Relaxed point defects in ZnSiN2 (I-42d)

Each is one defect in a periodic cell, named by the atoms that it adds and removes. Nearby atoms may have rearranged, and its site needn't be the most stable one. Unless it was free, the lattice is the bulk crystal's, which may come from another functional.

One interstitial Cl atom (ClN48Si24Zn24, charge -1), loosely relaxed in r2SCAN:
97
Lattice="-6.6608 -6.6608 -4.1496 6.6608 -6.6608 -4.1496 4.4405 -4.4405 8.2992" pbc="T T T"
N 1.281 -12.174 -7.267
Zn -0.063 -11.082 -6.225
N -3.291 -9.648 -5.467
N 1.08 -14.124 -5.168
N 1.087 -9.75 -5.195
Si -0.029 -8.892 -4.168
Si 4.401 -8.872 -4.172
Si -4.225 -8.838 -4.229
Si -0.034 -13.248 -4.124
Zn 2.199 -11.089 -4.146
N -3.565 -7.576 -3.186
N 3.522 -14.484 -3.114
N 0.84 -12.18 -3.092
N -0.864 -9.982 -3.119
N 3.575 -9.984 -3.12
N 0.847 -7.781 -3.145
N 5.185 -7.691 -3.134
N -0.855 -5.567 -3.086
N 3.529 -5.497 -3.122
Zn -2.326 -4.476 -2.157
Zn 2.196 -13.32 -2.081
Si -0.029 -11.069 -2.067
Si 4.408 -11.097 -2.069
Zn -2.387 -8.979 -2.119
Zn 2.204 -8.872 -2.107
Si -0.022 -6.73 -2.085
Si -4.481 -6.616 -2.112
Si 4.357 -6.599 -2.078
Zn 2.201 -4.42 -2.041
Zn 6.245 -8.57 -1.674
N -1.243 -3.084 -1.157
N 3.279 -11.947 -1.059
N 1.09 -10.192 -1.06
N -1.169 -7.546 -1.052
N 3.282 -7.522 -1.054
N 3.308 -16.423 -1.039
N -1.086 -11.959 -0.99
N 1.101 -5.855 -1.04
N -3.383 -5.799 -1.028
N 5.483 -5.769 -1.02
N 5.405 -10.258 -0.888
Zn -0.372 -4.735 -0.367
Zn 4.45 -13.288 -0.062
Zn 0.014 -13.333 0.033
Si 6.638 -11.097 0.006
Si 2.198 -11.046 -0.036
Zn -0.064 -8.893 -0.002
Zn 8.833 -8.903 -0.018
Si -2.302 -6.72 -0.005
Zn 4.283 -4.364 0.029
Zn -0.013 -0.044 -0.005
Si -2.172 -11.133 0.107
Zn 4.338 -8.829 0.089
Si 2.194 -6.717 0.052
N 3.122 -14.406 0.943
N 1.37 -12.152 0.975
N 5.786 -12.22 1.03
N 7.491 -9.996 1.047
N 1.28 -7.818 1.041
N 5.806 -7.762 1.036
N -1.471 -5.623 1.05
N 2.716 -3.416 0.968
N -1.327 -10.01 1.112
N 3.033 -9.97 1.058
Cl 0.323 -3.315 1.068
N 3.111 -5.835 1.174
Si 2.283 -13.265 1.942
Zn 4.439 -11.081 2.043
Si 6.627 -13.325 2.068
Zn 0.019 -11.128 2.106
Zn 8.872 -11.111 2.057
Si -2.244 -8.897 2.082
Si 2.166 -8.877 2.1
Si 6.651 -8.88 2.074
Zn -0.012 -6.627 2.065
Si 2.43 -4.535 2.145
Zn 4.5 -6.731 2.177
N 3.349 -12.441 3.064
N 7.724 -12.449 3.099
N 1.073 -9.731 3.13
N 5.527 -9.729 3.103
N -1.138 -8.006 3.085
N 7.756 -8.018 3.101
N 1.114 -5.274 3.109
N 3.291 -8.058 3.161
N 3.35 -3.645 3.347
Zn 2.261 -11.059 4.109
Zn 6.64 -11.086 4.135
Si -0.06 -8.872 4.134
Si 8.871 -8.872 4.129
Si 4.425 -8.895 4.168
Zn 2.209 -6.65 4.176
N 0.804 -7.765 5.161
N 5.285 -7.791 5.191
N 3.599 -5.584 5.239
Si 4.435 -6.702 6.248
N 5.564 -5.856 7.29

One interstitial Cl atom (ClN48Si24Zn24, charge +1), loosely relaxed in r2SCAN:
97
Lattice="-6.6608 -6.6608 -4.1496 6.6608 -6.6608 -4.1496 4.4405 -4.4405 8.2992" pbc="T T T"
N 1.378 -12.211 -7.255
Zn -0.071 -11.11 -6.311
N 1.032 -9.716 -5.272
N 1.102 -14.173 -5.187
N -3.336 -9.743 -5.211
Zn 1.872 -11.345 -4.492
Si 4.617 -8.807 -4.279
Zn -2.218 -11.086 -4.176
Si -4.435 -8.876 -4.176
Si -0.046 -8.853 -4.18
Zn 2.21 -6.674 -4.158
Zn 2.212 -15.517 -4.132
N 4.118 -10.185 -3.357
N 3.574 -14.414 -3.097
N 0.767 -12.251 -3.098
N -0.866 -9.977 -3.131
N -3.572 -7.774 -3.137
N 0.759 -7.688 -3.144
N 5.334 -7.728 -3.136
N -0.909 -5.479 -3.128
N 3.562 -5.547 -3.139
Cl 2.573 -9.92 -2.86
Zn 2.204 -13.296 -2.092
Si -0.068 -11.1 -2.065
Zn -2.225 -8.871 -2.093
Zn 6.669 -8.868 -2.083
Si -4.43 -6.694 -2.096
Si -0.074 -6.581 -2.102
Si 4.43 -6.642 -2.106
Zn -2.229 -4.398 -2.055
Zn 2.215 -4.427 -2.112
Si 4.642 -11.227 -2.042
Zn 1.732 -8.439 -1.576
N 3.358 -11.93 -1.076
N -1.137 -7.498 -1.062
N 1.102 -5.783 -1.061
N 5.538 -5.801 -1.058
N -0.995 -3.053 -1.132
N 3.32 -16.394 -1.03
N -1.167 -11.961 -1.046
N 5.61 -10.246 -1.018
N 3.338 -7.453 -1.005
N -3.332 -5.809 -1.039
N 0.965 -10.247 -0.934
Zn 0.009 -13.299 -0.053
Zn 4.439 -13.318 0.01
Si 2.208 -11.092 -0.016
Si 6.705 -11.099 0.027
Zn 4.426 -8.898 -0.036
Si -2.215 -6.667 0.015
Si 6.605 -6.696 -0.004
Si 2.233 -6.568 0.03
Zn 0.024 -4.426 -0.022
Zn -0.123 -8.838 0.093
N 3.051 -14.418 1.002
N 1.36 -12.214 1.003
N 5.814 -12.2 1.034
N 3.075 -9.983 1.005
N 1.382 -7.754 1.005
N 5.76 -7.809 1.017
N 1.358 -3.309 1.027
N -1.4 -9.986 1.062
N 7.541 -9.986 1.056
N -1.229 -5.667 1.054
N 3.088 -5.492 1.053
Zn 0.021 -11.081 2.042
Si 2.203 -13.314 2.05
Si 6.657 -13.324 2.06
Zn 4.434 -11.094 2.051
Zn 8.892 -11.089 2.069
Si -2.24 -8.867 2.095
Si 2.23 -8.873 2.052
Si 6.645 -8.886 2.068
Zn 0.073 -6.711 2.131
Zn 4.43 -6.659 2.06
Si 2.221 -4.398 2.087
N 7.785 -12.492 3.121
N 3.297 -12.435 3.083
N 1.109 -9.72 3.084
N 5.538 -9.75 3.101
N -1.114 -8.025 3.13
N 3.33 -8.009 3.083
N 7.758 -8.011 3.08
N 1.141 -5.291 3.126
N 3.321 -3.533 3.118
Zn -2.179 -11.073 4.116
Zn 2.208 -11.077 4.124
Si 0.01 -8.88 4.148
Si 4.438 -8.861 4.121
Si 8.852 -8.871 4.124
Si 4.415 -4.416 4.143
Zn 2.24 -6.665 4.15
N 5.337 -7.753 5.12
N 0.863 -7.767 5.184
N 3.582 -5.534 5.174
Si 4.517 -6.628 6.149
N 5.587 -5.772 7.226

One interstitial Cl atom (ClN48Si24Zn24, charge +3), loosely relaxed in r2SCAN:
97
Lattice="-6.6608 -6.6608 -4.1496 6.6608 -6.6608 -4.1496 4.4405 -4.4405 8.2992" pbc="T T T"
N 1.064 -13.113 -7.042
Zn -0.408 -10.817 -5.778
N -3.319 -9.751 -5.204
N 1.13 -9.701 -5.17
N 1.129 -14.321 -5.057
Zn 2.2 -11.123 -4.162
Si 4.402 -8.929 -4.152
Si 0.024 -8.814 -4.124
Zn 2.239 -6.65 -4.137
Zn -2.195 -6.649 -4.126
N 3.585 -14.423 -3.131
N 0.871 -12.226 -3.122
N -0.821 -10.003 -3.148
N 3.542 -10.034 -3.134
N -3.474 -7.87 -3.101
N 5.24 -7.856 -3.083
N 0.88 -7.74 -3.09
N 3.62 -5.555 -3.111
N -0.857 -5.542 -3.108
Zn 2.219 -13.327 -2.072
Si 0.027 -11.108 -2.081
Si 4.415 -11.1 -2.077
Zn 2.227 -8.879 -2.076
Zn 6.636 -8.93 -2.075
Si 4.433 -6.689 -2.072
Si 0.019 -6.635 -2.064
Zn -2.204 -4.444 -2.095
Zn 2.238 -4.449 -2.095
Zn -2.116 -8.944 -2.041
Si -4.283 -6.96 -1.904
N 3.358 -16.38 -1.058
N 1.121 -10.231 -1.054
N -3.332 -5.827 -1.061
N -1.084 -11.959 -1.046
N 3.315 -11.969 -1.05
N 5.536 -10.258 -1.047
N -1.087 -7.513 -1.032
N 3.328 -7.526 -1.033
N 5.553 -5.855 -1.008
N 1.124 -5.78 -1.027
N -1.11 -3.083 -1.048
Si 2.223 -15.535 -0.004
Zn 0.015 -13.324 -0.008
Zn 4.406 -13.263 0.01
Si -2.172 -11.103 0.001
Si 2.219 -11.092 -0.015
Si 6.645 -11.105 -0.016
Zn 0.036 -8.877 -0.016
Zn 4.457 -8.88 -0.016
Si -2.194 -6.66 -0.004
Si 2.238 -6.649 -0.008
Zn 0.019 -4.41 -0.024
Si 2.244 -2.256 -0.006
Si 6.654 -6.693 0.055
Zn 4.378 -4.443 0.068
Cl 5.383 -16.014 0.853
N 3.043 -14.372 1.028
N 1.34 -12.169 1.039
N 5.798 -12.209 1.027
N -1.325 -9.974 1.033
N 3.112 -9.998 1.006
N 7.505 -10.011 1.045
N 1.38 -7.765 1.035
N -1.367 -5.519 1.009
N 1.373 -3.323 1.045
N 5.79 -7.793 1.062
N 3.081 -5.554 1.057
Zn 0.063 -6.516 1.932
Si -2.2 -8.868 2.03
Si 2.302 -8.874 2.018
Si 2.188 -13.263 2.073
Si 6.673 -13.271 2.075
Zn -0.004 -11.085 2.071
Zn 4.446 -11.096 2.074
Zn 8.871 -11.114 2.055
Si 6.653 -8.891 2.094
Zn 4.462 -6.655 2.081
Si 2.24 -4.428 2.082
N -1.065 -7.878 3
N 3.33 -12.443 3.116
N 7.779 -12.448 3.118
N 5.558 -9.763 3.117
N 1.157 -9.709 3.083
N 3.358 -8.021 3.1
N 7.78 -8.028 3.104
N 1.124 -5.279 3.108
N 3.363 -3.589 3.124
Si 0.305 -8.481 3.848
Si 4.457 -8.893 4.143
Zn 2.339 -6.571 4.103
Zn 2.274 -2.344 4.26
N 5.321 -7.789 5.168
N 0.962 -7.658 5.161
N 3.627 -5.532 5.205
Si 4.464 -6.7 6.196
N 5.588 -5.834 7.231
Zn 4.178 -4.719 8.074

One interstitial Cl atom (ClN48Si24Zn24, atomic moments summing to 0.7 μB), loosely relaxed in r2SCAN:
97
Lattice="-6.6608 -6.6608 -4.1496 6.6608 -6.6608 -4.1496 4.4405 -4.4405 8.2992" pbc="T T T"
N 1.383 -12.219 -7.252
Zn -0.089 -11.122 -6.325
N 0.98 -9.717 -5.343
N 1.097 -14.178 -5.189
N -3.335 -9.748 -5.203
Zn 1.868 -11.374 -4.539
Si 4.627 -8.824 -4.258
Zn -2.214 -11.086 -4.162
Si -0.032 -8.857 -4.179
Zn 2.213 -6.693 -4.157
Zn 2.208 -15.521 -4.133
N 4.356 -10.172 -3.321
N 5.35 -7.689 -3.151
N 3.56 -14.421 -3.095
N 0.76 -12.264 -3.104
N -0.861 -9.974 -3.126
Cl 2.374 -9.897 -3.055
N -3.573 -7.781 -3.14
N 0.746 -7.666 -3.143
N -0.907 -5.47 -3.12
N 3.551 -5.543 -3.136
Zn 2.207 -13.277 -2.093
Si -0.034 -11.084 -2.063
Zn -2.218 -8.867 -2.096
Zn 6.637 -8.88 -2.085
Si -4.429 -6.706 -2.096
Si -0.07 -6.578 -2.092
Si 4.428 -6.641 -2.112
Zn 2.207 -4.427 -2.102
Si 4.628 -11.199 -2.036
Zn -2.223 -4.388 -2.038
Zn 1.77 -8.509 -1.599
N -0.988 -3.025 -1.183
N -1.157 -11.95 -1.056
N 3.344 -11.913 -1.068
N -1.136 -7.499 -1.057
N 5.528 -5.803 -1.052
N 3.313 -16.393 -1.028
N 5.62 -10.255 -0.975
N 3.329 -7.461 -1.016
N -3.32 -5.828 -1.048
N 1.091 -5.771 -1.046
N 0.95 -10.249 -0.864
Zn 0.021 -13.285 -0.06
Zn 4.433 -13.304 0.013
Si -2.237 -11.064 -0.019
Si 2.205 -11.083 -0.002
Si 6.715 -11.1 0.041
Zn 4.422 -8.908 -0.042
Si -2.211 -6.671 0.031
Si 6.6 -6.701 -0.003
Si 2.222 -6.576 0.024
Zn -0.039 -4.408 -0.003
Si 2.22 -2.219 -0.027
Zn -0.113 -8.824 0.101
N 3.037 -14.418 0.996
N 1.366 -12.216 1.019
N 5.82 -12.198 1.037
N 3.079 -9.984 1.024
N 1.387 -7.752 1.021
N 5.755 -7.817 1.017
N 3.083 -5.498 1.048
N 1.349 -3.31 1.026
N -1.405 -9.976 1.064
N 7.552 -9.987 1.07
N -1.235 -5.713 1.1
Zn 0.026 -11.071 2.035
Si 2.203 -13.318 2.059
Si 6.652 -13.33 2.058
Zn 4.437 -11.1 2.058
Zn 8.896 -11.107 2.079
Si -2.248 -8.867 2.099
Si 2.235 -8.871 2.061
Si 6.645 -8.887 2.07
Zn 4.433 -6.654 2.06
Si 2.217 -4.4 2.082
Zn 0.076 -6.719 2.152
N 7.791 -12.5 3.112
N 3.292 -12.436 3.092
N 5.542 -9.752 3.105
N 1.11 -9.716 3.091
N -1.123 -8.033 3.144
N 3.336 -8.007 3.089
N 7.757 -8.007 3.076
N 1.15 -5.29 3.136
N 3.321 -3.53 3.106
Zn -2.175 -11.069 4.11
Zn 2.214 -11.075 4.13
Si 4.445 -8.86 4.125
Si 8.842 -8.87 4.123
Si 0.008 -8.883 4.155
Zn 2.247 -6.666 4.159
N 5.353 -7.745 5.108
N 0.865 -7.77 5.182
N 3.595 -5.521 5.155
Si 4.53 -6.614 6.128
N 5.597 -5.767 7.217

One interstitial Cl atom (ClN48Si24Zn24, charge +2, atomic moments summing to 0.8 μB), loosely relaxed in r2SCAN:
97
Lattice="-6.6608 -6.6608 -4.1496 6.6608 -6.6608 -4.1496 4.4405 -4.4405 8.2992" pbc="T T T"
N 1.38 -12.201 -7.248
Zn -0.108 -11.117 -6.333
N 1.005 -9.708 -5.289
N 1.11 -14.172 -5.188
N -3.335 -9.744 -5.213
Zn 1.781 -11.42 -4.618
Si 4.634 -8.746 -4.266
Zn -2.227 -11.085 -4.174
Si -4.434 -8.883 -4.176
Si -0.066 -8.844 -4.182
Zn 2.22 -15.524 -4.133
N 3.572 -14.407 -3.099
N 0.763 -12.257 -3.109
N -0.865 -9.977 -3.13
N 4.126 -10 -3.13
N -3.567 -7.781 -3.142
N 0.761 -7.698 -3.146
N 5.372 -7.696 -3.133
N -0.905 -5.487 -3.126
N 3.566 -5.544 -3.14
Cl 2.536 -10.046 -3.047
Zn 2.203 -13.297 -2.093
Si -0.078 -11.115 -2.081
Zn -2.226 -8.873 -2.083
Zn 6.695 -8.87 -2.081
Si -4.424 -6.705 -2.11
Si -0.068 -6.586 -2.097
Si 4.432 -6.636 -2.108
Zn -2.224 -4.4 -2.073
Zn 2.214 -4.428 -2.11
Si 4.659 -11.228 -1.967
Zn 1.783 -8.503 -1.661
N 3.353 -11.921 -1.064
N -1.136 -7.495 -1.054
N -3.329 -5.803 -1.052
N 1.107 -5.789 -1.062
N -1.026 -3.061 -1.095
N 3.326 -16.385 -1.033
N -1.153 -11.957 -1.036
N 0.999 -10.253 -0.963
N 5.643 -10.239 -0.99
N 3.332 -7.491 -1.038
N 5.529 -5.802 -1.05
Zn 0.001 -13.309 -0.038
Zn 4.446 -13.32 0.021
Si 2.219 -11.097 0.004
Si 6.731 -11.104 0.043
Zn 4.431 -8.901 -0.024
Si -2.224 -6.66 0.013
Si 6.597 -6.711 -0.007
Si 2.231 -6.59 0.017
Zn 0.036 -4.43 -0.017
Zn -0.104 -8.833 0.078
N 3.045 -14.408 0.997
N 1.348 -12.207 1.006
N 5.819 -12.194 1.042
N 3.074 -9.98 1.013
N 1.376 -7.758 1.002
N 5.761 -7.815 1.021
N -1.273 -5.616 1.045
N 3.093 -5.512 1.041
N 1.366 -3.319 1.028
N -1.388 -9.978 1.053
N 7.556 -9.987 1.07
Si 2.194 -13.308 2.051
Si 6.66 -13.318 2.059
Zn 0.01 -11.082 2.055
Zn 4.436 -11.089 2.057
Zn 8.899 -11.085 2.077
Si -2.235 -8.858 2.089
Si 2.226 -8.87 2.058
Si 6.648 -8.888 2.074
Zn 0.066 -6.696 2.114
Zn 4.431 -6.663 2.064
Si 2.229 -4.414 2.082
N 7.773 -12.495 3.144
N 3.289 -12.43 3.08
N 1.105 -9.718 3.088
N 5.538 -9.747 3.105
N -1.111 -8.011 3.124
N 3.329 -8.008 3.087
N 7.756 -8.004 3.083
N 1.145 -5.299 3.124
N 3.325 -3.544 3.115
Zn -2.161 -11.053 4.104
Zn 2.205 -11.071 4.125
Zn 6.642 -11.099 4.145
Si 0.012 -8.869 4.147
Si 4.435 -8.861 4.125
Si 8.851 -8.866 4.118
Si 4.416 -4.418 4.15
Zn 2.245 -6.665 4.15
N 5.324 -7.758 5.138
N 0.864 -7.762 5.189
N 3.58 -5.535 5.186
Si 4.5 -6.637 6.166
N 5.577 -5.782 7.235
